Relaxed structures from a DFT study of the aqueous cleavage of the Si-C bond of SiF-CH2 at a corner of the cage Si4(CH2)6, whose other corners bear H (a cluster model of SiC) by OH⁻; 3 further explicit waters

They can include metastable forms and fragments. Learned potentials proposed many of the starting structures.

The reactants' complex (6 C, 1 F, 22 H, 4 O and 4 Si atoms, charge -1, singlet), relaxed in B3LYP-D4 in a continuum of water:
37
pbc="F F F"
F -2.344 -0.827 -0.688
Si -1.11 -0.341 0.296
C -1.611 -0.638 2.059
Si -0.234 -0.089 3.224
C 0.098 1.736 2.925
Si 0.6 2.058 1.143
C 2.14 1.051 0.769
Si 1.836 -0.786 1.019
C 1.315 -1.064 2.802
C 0.417 -1.315 -0.107
C -0.796 1.467 0.019
O -2.743 0.619 -3.221
O 1.543 0.78 -3.165
O -0.537 -0.415 -4.18
O -0.774 -2.841 -3.236
H -1.819 -1.711 2.218
H -2.532 -0.075 2.29
H -0.64 -0.326 4.639
H 0.902 2.079 3.6
H -0.808 2.32 3.165
H 0.851 3.511 0.919
H 2.959 1.378 1.435
H 2.469 1.238 -0.268
H 3.059 -1.575 0.695
H 2.136 -0.76 3.475
H 1.13 -2.14 2.971
H 0.23 -2.395 0.023
H 0.711 -1.142 -1.157
H -0.522 1.649 -1.034
H -1.708 2.05 0.237
H -1.895 0.232 -3.624
H -2.8 0.19 -2.352
H 1.336 0.868 -2.224
H 0.73 0.316 -3.567
H -0.505 -0.416 -5.148
H -0.413 -2.787 -2.34
H -0.669 -1.901 -3.613

The products' complex (6 C, 1 F, 22 H, 4 O and 4 Si atoms, charge -1, singlet), relaxed in B3LYP-D4 in a continuum of water:
37
pbc="F F F"
F -1.505 -1.192 -2.504
Si -0.514 -0.248 -1.568
C -1.605 0.471 -0.233
Si -0.656 1.187 1.235
C 1.194 1.077 0.922
Si 1.707 -0.707 0.624
C 1.339 -1.667 2.195
Si -0.424 -1.555 2.839
C -1.015 0.23 2.809
C -1.579 -2.68 1.885
C 0.756 -1.412 -0.848
O -0.262 3.43 -1.912
O -0.636 1.138 -5.024
O 0.132 0.878 -2.505
O 2.751 1.195 -2.612
H -2.229 1.26 -0.688
H -2.296 -0.305 0.139
H -1.056 2.613 1.426
H 1.735 1.468 1.802
H 1.472 1.703 0.058
H 3.171 -0.775 0.339
H 2.006 -1.266 2.981
H 1.608 -2.73 2.06
H -0.433 -2.026 4.259
H -0.506 0.762 3.634
H -2.097 0.256 3.031
H -1.629 -2.415 0.819
H -2.6 -2.621 2.297
H 0.26 -2.345 -0.532
H 1.465 -1.684 -1.649
H 1.757 1.06 -2.562
H -0.438 2.059 -5.248
H -0.349 1.041 -4.067
H -1.242 -3.728 1.958
H -0.14 2.456 -2.119
H 2.983 1.593 -1.761
H -1.127 3.481 -1.48

An intermediate (6 C, 1 F, 22 H, 4 O and 4 Si atoms, charge -1, singlet), relaxed in B3LYP-D4 in a continuum of water:
37
pbc="F F F"
F -2.136 -0.533 0.332
Si -0.337 -0.29 -0.322
C -0.804 1.531 -0.599
Si 0.274 2.711 0.376
C 0.442 2.121 2.155
Si 1.281 0.441 2.27
C 2.949 0.538 1.416
Si 2.682 0.993 -0.389
C 1.975 2.736 -0.415
C 1.457 -0.186 -1.152
C 0.253 -0.856 1.392
O -0.866 -1.491 -1.464
O -3.346 -1.331 -2.673
O -1.721 -3.949 -0.581
O -4.007 -2.344 -0.003
H -1.862 1.72 -0.366
H -0.65 1.77 -1.667
H -0.323 4.085 0.367
H -0.56 2.063 2.619
H 1.026 2.861 2.732
H 1.455 0.074 3.711
H 3.453 -0.442 1.492
H 3.597 1.287 1.904
H 3.997 0.974 -1.111
H 1.886 3.095 -1.456
H 2.649 3.426 0.123
H 1.338 0.092 -2.218
H 1.909 -1.198 -1.143
H 0.903 -1.74 1.26
H -0.589 -1.155 2.034
H -0.17 -1.678 -2.111
H -3.851 -1.676 -1.912
H -2.427 -1.323 -2.315
H -1.378 -3.078 -0.906
H -1.731 -4.518 -1.365
H -3.347 -1.623 0.169
H -3.421 -3.107 -0.183
